Relaxed surfaces of S2MoPNi (P3m1)

Miller indices refer to the conventional cell with roughly a = 3.3 Å, c = 8.6 Å. A slab's termination, or an adsorbate's site, needn't be the most stable one. Unless it was free, the lattice is the bulk crystal's, which may come from another functional.

A (0001) slab (2 Mo, 2 Ni, 2 P and 4 S atoms), relaxed in r2SCAN with the first 4 atoms held:
10
Lattice="3.2919 0 0 -1.646 2.8509 0 0 0 28.9092" pbc="T T F"
Ni 0 0 11.605
S 1.646 0.95 12.806
S 0 1.901 16.103
Mo 0 0 17.635
S 0 1.901 7.295
Mo 0 0 8.827
P 0 1.901 10.349
P 0 1.901 19.159
Ni 0 0 20.409
S 1.646 0.95 21.615
